Relaxed surfaces of V3As (Pm-3n)

Miller indices refer to the conventional cell with roughly a = 4.7 Å. A slab's termination, or an adsorbate's site, needn't be the most stable one. Unless it was free, the lattice is the bulk crystal's, which may come from another functional.

A (110) slab (8 As and 24 V atoms), relaxed in r2SCAN with the first 12 atoms held:
32
Lattice="4.7043 0 0 0 6.6529 0 0 0 27.0343" pbc="T T F"
V 2.352 4.158 11.438
V 0 5.821 11.438
V 1.176 1.663 12.27
V 3.528 1.663 12.27
V 0 4.158 13.101
V 2.352 5.821 13.101
As 0 0 13.933
As 2.352 3.326 13.933
V 2.352 0.832 14.765
V 0 2.495 14.765
V 1.176 4.99 15.596
V 3.528 4.99 15.596
As 0 0.059 7.439
As 2.352 3.268 7.439
V 2.352 0.711 8.065
V 0 2.615 8.065
V 1.176 4.99 8.981
V 3.528 4.99 8.981
V 0 0.91 9.799
V 2.352 2.417 9.799
As 0 3.338 10.626
As 2.352 6.642 10.626
V 0 0.834 16.43
V 2.352 2.493 16.43
As 0 3.341 17.201
As 2.352 6.639 17.201
V 2.352 4.229 18.264
V 0 5.75 18.264
V 1.176 1.663 18.802
V 3.528 1.663 18.802
V 0 3.966 19.637
V 2.352 6.014 19.637

A (110) slab (16 As and 48 V atoms), relaxed in r2SCAN with the first 20 atoms held:
64
Lattice="4.7043 0 0 0 13.3059 0 0 0 27.8659" pbc="T T F"
V 1.176 1.663 12.27
V 3.528 1.663 12.27
V 1.176 8.316 12.27
V 3.528 8.316 12.27
V 0 4.158 13.101
V 2.352 5.821 13.101
V 0 10.811 13.101
V 2.352 12.474 13.101
As 0 0 13.933
As 2.352 3.326 13.933
As 0 6.653 13.933
As 2.352 9.979 13.933
V 2.352 0.832 14.765
V 0 2.495 14.765
V 2.352 7.485 14.765
V 0 9.148 14.765
V 1.176 4.99 15.596
V 3.528 4.99 15.596
V 1.176 11.643 15.596
V 3.528 11.643 15.596
As 0 0.041 7.435
As 2.352 3.285 7.435
V 2.352 0.72 8.076
V 0 2.606 8.076
V 2.352 7.287 8.227
V 0 9.345 8.227
V 1.216 4.975 9.027
V 3.489 4.975 9.027
V 1.136 11.658 9.027
V 3.568 11.658 9.027
V 0 7.556 9.594
V 2.352 9.077 9.594
V 0 0.911 9.801
V 2.352 2.416 9.801
As 0 3.336 10.634
As 2.352 13.297 10.634
As 2.352 6.67 10.661
As 0 9.963 10.661
V 2.352 4.166 11.433
V 0 5.826 11.414
V 2.352 10.806 11.414
V 0 12.466 11.433
V 0 0.83 16.437
V 2.352 2.497 16.437
V 0 7.504 16.426
V 2.352 9.128 16.426
As 2.352 0.007 17.209
As 0 3.32 17.209
As 2.352 6.637 17.241
As 0 9.995 17.241
V 0 5.734 18.094
V 2.352 10.899 18.094
V 2.352 4.196 18.222
V 0 12.437 18.222
V 1.176 1.663 18.814
V 3.528 1.663 18.814
V 1.176 8.316 18.89
V 3.528 8.316 18.89
V 0 4.065 19.666
V 2.352 6.042 19.735
V 0 10.591 19.735
V 2.352 12.568 19.666
As 0 6.569 20.494
As 2.352 10.064 20.494

A (100) slab (12 As and 36 V atoms), relaxed in r2SCAN:
48
Lattice="6.6529 0 0 0 6.6529 0 0 0 28.673" pbc="T T F"
V 1.663 1.663 7.415
As 3.352 3.352 8.371
As 6.627 6.627 8.371
V 4.094 0.818 8.577
V 5.886 2.509 8.577
V 0.818 4.094 8.577
V 2.509 5.886 8.577
V 4.99 4.99 9.471
V 1.663 1.663 9.6
V 5.828 0.829 10.795
V 4.151 2.497 10.795
V 2.497 4.151 10.795
V 0.829 5.828 10.795
As 6.641 3.339 10.872
As 3.339 6.641 10.872
V 4.99 4.99 11.946
V 1.663 1.663 12.004
V 4.162 0.834 13.178
V 5.817 2.493 13.178
As 3.33 3.33 13.151
V 0.834 4.162 13.178
V 2.493 5.817 13.178
As 6.65 6.65 13.151
V 1.663 1.663 14.344
V 4.99 4.99 14.329
As 3.323 0.003 15.522
V 5.819 0.836 15.495
V 4.16 2.491 15.495
As 0.003 3.323 15.522
V 2.491 4.16 15.495
V 0.836 5.819 15.495
V 1.663 1.663 16.727
V 4.99 4.99 16.669
As 0.012 0.012 17.801
As 3.314 3.314 17.801
V 4.156 0.825 17.878
V 5.824 2.502 17.878
V 0.825 4.156 17.878
V 2.502 5.824 17.878
V 4.99 4.99 19.073
V 1.663 1.663 19.202
V 5.835 0.767 20.096
V 4.144 2.559 20.096
V 2.559 4.144 20.096
V 0.767 5.835 20.096
As 3.301 0.026 20.302
As 0.026 3.301 20.302
V 4.99 4.99 21.258

A (211) slab (12 As and 36 V atoms), relaxed in r2SCAN:
48
Lattice="6.6529 0 0 0 8.1482 0 0 0 25.123" pbc="T T F"
V 2.385 3.503 7.504
V 4.268 7.577 7.504
V 1.828 0.482 7.78
As 6.6 2.643 7.759
V 4.825 4.556 7.78
As 0.053 6.717 7.759
V 4.028 2.093 8.309
V 2.625 6.167 8.309
V 5.783 0.655 9.184
V 0.87 4.729 9.184
V 1.684 2.006 9.61
V 4.969 6.08 9.61
As 3.34 0.014 9.794
As 3.313 4.088 9.794
V 5.807 3.405 10.149
V 0.846 7.479 10.149
V 4.159 2.042 11.132
V 2.493 6.116 11.132
As 6.648 1.342 11.577
V 1.631 3.373 11.617
As 0.005 5.416 11.577
V 5.022 7.447 11.617
V 2.487 0.696 12.113
V 4.166 4.771 12.113
V 5.813 3.378 13.01
V 0.84 7.452 13.01
V 4.957 0.701 13.506
As 3.321 2.732 13.546
V 1.696 4.775 13.506
As 3.332 6.806 13.546
V 0.833 2.032 13.991
V 5.82 6.106 13.991
V 2.481 0.669 14.974
V 4.172 4.743 14.974
As 0.013 4.061 15.329
As 6.64 8.135 15.329
V 5.01 2.068 15.513
V 1.642 6.142 15.513
V 2.456 3.419 15.939
V 4.197 7.493 15.939
V 0.701 1.981 16.814
V 5.952 6.055 16.814
V 5.154 3.592 17.343
V 1.499 7.666 17.343
As 3.274 1.431 17.363
As 3.379 5.505 17.363
V 5.711 0.571 17.619
V 0.941 4.645 17.619

A (210) slab (20 As and 60 V atoms), relaxed in r2SCAN:
80
Lattice="4.7043 0 0 0 21.0385 0 0 0 25.0792" pbc="T T F"
As 0 20.95 7.366
V 0 4.383 8.027
V 0 14.797 8.037
As 2.352 3.193 8.226
As 2.352 13.655 8.193
V 2.352 0.286 8.26
V 2.352 5.801 8.373
V 2.352 10.878 8.385
V 2.352 16.281 8.376
V 1.248 18.943 8.43
V 3.456 18.943 8.43
V 1.293 8.448 8.467
V 3.412 8.448 8.467
V 0 2.142 8.815
V 0 12.694 8.921
As 0 16.837 9.439
As 0 6.373 9.463
V 0 10.529 9.839
V 0 0.016 9.924
V 2.352 1.556 10.32
V 1.175 4.213 10.396
V 3.529 4.213 10.396
V 2.352 6.836 10.444
V 2.352 12.07 10.371
V 1.179 14.701 10.422
V 3.526 14.701 10.422
V 2.352 17.343 10.408
As 2.352 19.991 10.495
As 2.352 9.488 10.55
V 0 8.422 10.995
V 0 18.93 10.956
As 0 2.118 11.444
As 0 12.602 11.494
V 0 16.835 12.043
V 0 6.324 12.054
V 1.167 0.007 12.507
V 3.537 0.007 12.507
V 2.352 2.639 12.486
As 2.352 5.26 12.54
V 2.352 13.16 12.519
As 2.352 15.779 12.54
V 2.352 7.88 12.594
V 1.167 10.512 12.572
V 3.537 10.512 12.572
V 2.352 18.398 12.56
V 0 4.195 13.025
V 0 14.722 13.037
As 0 8.402 13.635
As 0 18.955 13.585
V 0 2.097 14.085
V 0 12.628 14.124
As 2.352 1.032 14.529
V 2.352 3.683 14.636
As 2.352 11.566 14.584
V 1.175 6.306 14.683
V 3.529 6.306 14.683
V 2.352 14.215 14.671
V 1.179 16.857 14.657
V 3.526 16.857 14.657
V 2.352 19.488 14.708
V 2.352 8.963 14.76
V 0 10.503 15.156
V 0 21.029 15.24
As 0 4.146 15.617
As 0 14.721 15.64
V 0 18.864 16.158
V 0 8.377 16.265
V 1.293 2.071 16.612
V 3.412 2.071 16.612
V 1.248 12.614 16.65
V 3.456 12.614 16.65
V 2.352 4.719 16.706
V 2.352 15.277 16.703
V 2.352 20.679 16.695
V 2.352 10.233 16.819
As 2.352 7.326 16.853
As 2.352 17.903 16.886
V 0 16.761 17.042
V 0 6.136 17.052
As 0 10.608 17.714

A (111) slab (16 As and 48 V atoms), relaxed in r2SCAN:
64
Lattice="6.6529 0 0 0 11.5232 0 0 0 25.4242" pbc="T T F"
V 0.544 10.112 7.449
V 5.201 0.24 7.453
V 0.957 1.157 7.459
As 3.365 1.995 7.973
As 6.624 7.67 7.99
V 5.977 2.333 8.693
V 1.549 3.942 8.72
V 5.781 5.162 8.721
V 2.556 8.184 8.696
V 5.002 9.743 8.681
V 2.413 10.953 8.651
As 3.308 5.775 9.344
As 0.027 11.505 9.503
V 1.656 1.957 9.949
V 4.175 0.462 9.973
V 4.209 3.38 9.993
V 0.744 6.178 9.951
V 4.948 7.736 9.993
V 0.886 9.094 9.96
As 3.327 9.617 10.718
As 6.645 3.827 10.753
V 2.482 4.318 11.326
V 4.987 5.767 11.329
V 2.468 7.219 11.335
V 1.708 0.009 11.388
V 5.811 1.46 11.379
V 5.813 10.037 11.383
As 3.334 1.942 12.019
As 6.637 7.662 12.04
V 0.856 2.372 12.719
V 4.958 3.861 12.726
V 0.826 5.3 12.721
V 4.153 8.144 12.703
V 1.632 9.583 12.698
V 4.183 11.072 12.705
As 3.311 5.782 13.385
As 0.007 11.502 13.406
V 2.484 0.461 14.045
V 5.035 1.912 14.036
V 2.487 3.406 14.042
V 5.794 6.225 14.089
V 1.66 7.676 14.096
V 5.809 9.126 14.098
As 0.001 3.827 14.706
As 3.318 9.617 14.671
V 1.622 5.707 15.431
V 0.882 10.064 15.432
V 0.849 1.458 15.451
V 4.212 4.35 15.464
V 4.07 7.266 15.473
V 4.983 11.486 15.475
As 3.353 1.939 15.921
As 6.635 7.669 16.08
V 1.675 3.701 16.743
V 5.882 5.26 16.728
V 2.455 8.282 16.703
V 4.876 9.502 16.705
V 2.65 11.111 16.732
V 5.74 2.491 16.773
As 3.298 5.773 17.434
As 0.038 11.449 17.451
V 4.283 0.764 17.965
V 1.875 1.68 17.971
V 3.871 3.332 17.975

A (321) slab (18 As and 54 V atoms), relaxed in r2SCAN with the first 32 atoms held:
72
Lattice="8.1482 0 0 2.7161 10.1625 0 0 0 25.8756" pbc="T T F"
V 7.469 4.537 10.738
V 6.111 7.077 10.738
V 2.037 1.089 11.052
V 3.395 6.17 11.052
As 4.074 8.711 11.052
As 8.148 8.711 11.052
V 7.469 0.181 11.366
V 6.111 2.722 11.366
V 4.753 0.907 11.995
V 3.395 3.448 11.995
V 0.679 2.541 12.309
As 1.358 5.081 12.309
As 5.432 5.081 12.309
V 2.037 7.622 12.309
V 7.469 6.715 12.623
V 6.111 9.255 12.623
V 4.753 7.44 13.252
V 3.395 9.981 13.252
As 2.716 1.452 13.566
As 6.79 1.452 13.566
V 7.469 3.992 13.566
V 8.827 9.074 13.566
V 4.753 3.085 13.881
V 3.395 5.626 13.881
V 2.037 3.811 14.509
V 8.827 6.352 14.509
V 4.753 0.363 14.824
V 6.111 5.444 14.824
As 2.716 7.985 14.824
As 6.79 7.985 14.824
V 0.679 1.996 15.138
V 4.753 9.618 15.138
V 7.585 1.636 7.516
V 4.424 1.042 7.692
V 3.502 3.472 7.816
V 8.595 3.95 8.175
V 2.029 1.79 8.357
As 6.734 5.749 8.529
V 6.145 3.109 8.565
As 2.661 5.83 8.554
V 7.535 8.198 8.643
V 4.671 7.498 8.882
V 3.471 10.04 8.939
V 6.084 0.55 9.333
V 10.228 8.226 9.53
V 6.175 9.736 9.667
V 4.733 4.684 9.787
As 4.084 2.166 9.904
As 8.134 2.157 9.911
V 1.995 3.803 10.052
V 8.806 6.384 10.099
V 7.496 0.17 15.754
V 6.152 2.726 15.832
As 4.084 4.353 15.992
As 8.148 4.374 15.994
V 3.421 1.844 16.11
V 4.683 6.923 16.063
V 2.1 5.933 16.386
V 8.826 8.511 16.36
V 7.471 6.676 16.993
V 6.235 9.196 17.062
As 1.405 0.737 17.304
As 5.484 0.701 17.321
V 1.994 3.396 17.307
V 3.324 8.432 17.36
V 6.068 4.812 17.564
V 7.674 2.512 17.675
V 4.653 3.038 18.075
V 3.576 5.501 18.245
V 8.688 4.825 18.42
As 5.409 7.243 18.451
As 9.595 7.182 18.482

A (221) slab (28 As and 84 V atoms), relaxed in r2SCAN:
112
Lattice="10.5192 0 0 -4.2077 12.6231 0 0 0 25.5368" pbc="T T F"
V 1.662 1.144 7.43
As 4.164 1.438 7.405
V -0.331 7.487 7.493
V -1.135 5.031 7.89
V -3.31 11.351 7.875
V 9.702 0.679 8.117
V 3.131 3.804 8.124
As 5.246 5.277 8.139
V 7.669 7.013 8.105
As 3.203 11.598 8.088
V 1.059 10.234 8.184
V 0.949 5.555 8.588
V -1.157 11.917 8.561
V 5.8 2.723 8.816
V 0.633 2.752 8.83
V -1.451 9.05 8.822
As 8.417 2.816 8.866
V 3.691 9.062 8.88
As 6.331 9.12 8.869
V 3.1 6.261 9.3
V 1.016 12.589 9.264
V 7.402 5.177 9.55
V 1.068 8.297 9.52
V 5.297 11.474 9.572
V 3.135 2 9.657
As 1.084 0.386 9.789
As -1.008 6.69 9.804
V 7.334 0.719 10.023
V 5.208 7.033 10.008
V 2.649 10.452 10.348
V 4.731 4.129 10.369
V -0.524 4.213 10.418
V -2.613 10.53 10.411
As 2.093 4.207 10.497
As 0 10.508 10.492
V 9.472 1.405 10.782
V 7.372 7.715 10.779
V 3.175 0.168 11.23
As 5.26 1.744 11.21
V 7.351 3.345 11.181
V 1.081 6.491 11.222
As 3.147 8.06 11.219
V 5.24 9.656 11.191
V 1.049 2.122 11.639
V -1.058 8.44 11.634
As 6.306 5.611 11.943
V -1.588 5.583 12.011
V 3.693 5.627 11.976
V -3.684 11.891 12.009
V 1.593 11.943 11.976
As 4.208 11.93 11.956
V 3.163 2.792 12.394
V 1.058 9.099 12.4
V 7.381 1.576 12.722
V 5.276 7.885 12.718
As -1.052 3.156 12.768
V 1.034 4.736 12.815
As -3.156 9.467 12.768
V -1.069 11.05 12.819
V 5.252 3.519 13.143
V 3.149 9.836 13.137
V 10.004 0.728 13.526
V 7.892 7.043 13.528
As 2.109 0.701 13.594
V 4.723 0.685 13.561
As 0 7.004 13.581
V 2.615 6.992 13.56
V 7.367 4.189 13.898
V 5.266 10.495 13.903
As 3.156 4.567 14.327
V 5.24 6.143 14.307
V -1.032 9.278 14.346
As 1.061 10.874 14.318
V 3.126 12.443 14.315
V 1.065 2.967 14.355
V -1.057 4.907 14.754
V -3.164 11.22 14.758
As 6.323 2.105 15.04
As 4.207 8.427 15.045
V 8.94 2.099 15.119
V 6.821 8.405 15.126
V 3.684 2.182 15.168
V 1.558 8.483 15.189
V 1.081 5.592 15.514
V -1 11.902 15.528
As 7.332 5.926 15.747
As 5.216 12.245 15.733
V 5.281 4.311 15.879
V 1.013 1.134 15.987
V -1.089 7.461 15.965
V 3.14 10.638 16.017
V 5.316 0.051 16.237
V 3.191 6.346 16.273
As -0.002 3.496 16.671
V 2.615 3.588 16.721
V 7.782 3.559 16.707
As -2.123 9.815 16.668
V 0.516 9.873 16.657
V 5.658 9.884 16.715
V 7.466 0.757 16.949
V 5.365 7.018 16.975
As 3.169 1.035 17.398
V 5.284 2.508 17.412
V -1.287 5.632 17.42
As 1.005 7.336 17.449
V 3.149 8.701 17.353
V -3.461 11.922 17.432
V 9.551 1.281 17.647
V 7.518 7.583 17.662
V 4.539 11.448 18.044
As 4.252 4.874 18.132
V 6.753 5.168 18.107

A (310) slab (28 As and 84 V atoms), relaxed in r2SCAN:
112
Lattice="4.7043 0 0 0 29.7529 0 0 0 24.9735" pbc="T T F"
V 1.285 27.51 7.609
V 3.419 27.51 7.609
V 2.352 15.433 7.685
V 2.352 0.198 7.777
As 2.352 2.93 7.904
V 0 4.076 7.882
As 2.352 17.989 7.865
V 0 19.13 7.885
As 0 10.244 7.985
As 0 25.274 8.119
V 2.352 5.498 8.418
V 0 16.854 8.428
V 0 1.894 8.518
V 2.352 20.516 8.466
V 1.248 8.124 8.803
V 3.456 8.124 8.803
V 2.352 10.488 8.919
V 1.26 23.132 8.953
V 3.444 23.132 8.953
V 0 14.664 9.106
V 2.352 25.603 9.141
V 0 29.367 9.119
As 2.352 13.395 9.306
As 0 5.91 9.542
As 0 20.907 9.592
V 0 12.236 9.701
As 2.352 28.266 9.746
V 2.352 16.039 9.76
V 2.352 1.096 9.879
V 0 27.142 10.03
V 1.179 18.637 10.228
V 3.525 18.637 10.228
V 1.18 3.678 10.251
V 3.524 3.678 10.251
V 0 10.025 10.541
V 2.352 6.283 10.566
V 2.352 21.239 10.65
V 0 24.947 10.774
As 2.352 8.895 10.981
As 0 16.414 10.981
As 0 1.456 11.053
V 2.352 11.492 11.145
As 2.352 23.842 11.181
V 0 7.79 11.313
V 0 22.705 11.436
V 2.352 26.392 11.526
V 1.18 14.125 11.566
V 3.524 14.125 11.566
V 1.166 28.997 11.868
V 3.538 28.997 11.868
V 2.352 1.868 12.139
V 0 5.573 12.121
V 2.352 16.772 12.062
V 0 20.456 12.155
As 0 11.911 12.326
As 2.352 4.463 12.487
As 2.352 19.339 12.487
As 0 26.768 12.648
V 2.352 7.058 12.834
V 0 18.223 12.819
V 0 3.353 12.852
V 2.352 21.907 12.912
V 1.166 9.682 13.105
V 3.538 9.682 13.105
V 2.352 12.287 13.447
V 1.18 24.554 13.407
V 3.524 24.554 13.407
V 0 15.974 13.538
V 0 1.136 13.661
As 2.352 14.837 13.792
V 2.352 27.187 13.829
As 0 7.47 13.921
As 2.352 0.03 13.993
As 0 22.265 13.993
V 0 13.732 14.2
V 2.352 17.44 14.323
V 2.352 2.643 14.408
V 0 28.653 14.432
V 1.18 5.248 14.722
V 3.524 5.248 14.722
V 1.179 20.042 14.745
V 3.525 20.042 14.745
V 0 11.537 14.944
V 2.352 7.83 15.094
As 2.352 10.412 15.227
V 2.352 22.639 15.214
V 0 26.443 15.272
As 0 3.016 15.432
As 0 17.771 15.382
As 2.352 25.284 15.668
V 2.352 13.076 15.833
V 0 9.311 15.855
V 0 24.014 15.868
V 1.26 15.547 16.02
V 3.444 15.547 16.02
V 2.352 28.191 16.054
V 1.248 0.801 16.17
V 3.456 0.801 16.17
V 0 7.032 16.455
V 2.352 18.163 16.508
V 0 21.825 16.545
V 2.352 3.428 16.556
As 0 13.405 16.855
As 0 28.435 16.988
V 0 4.85 17.091
As 2.352 5.996 17.07
V 0 19.549 17.089
As 2.352 20.69 17.109
V 2.352 8.728 17.197
V 2.352 23.245 17.289
V 1.285 11.169 17.365
V 3.419 11.169 17.365
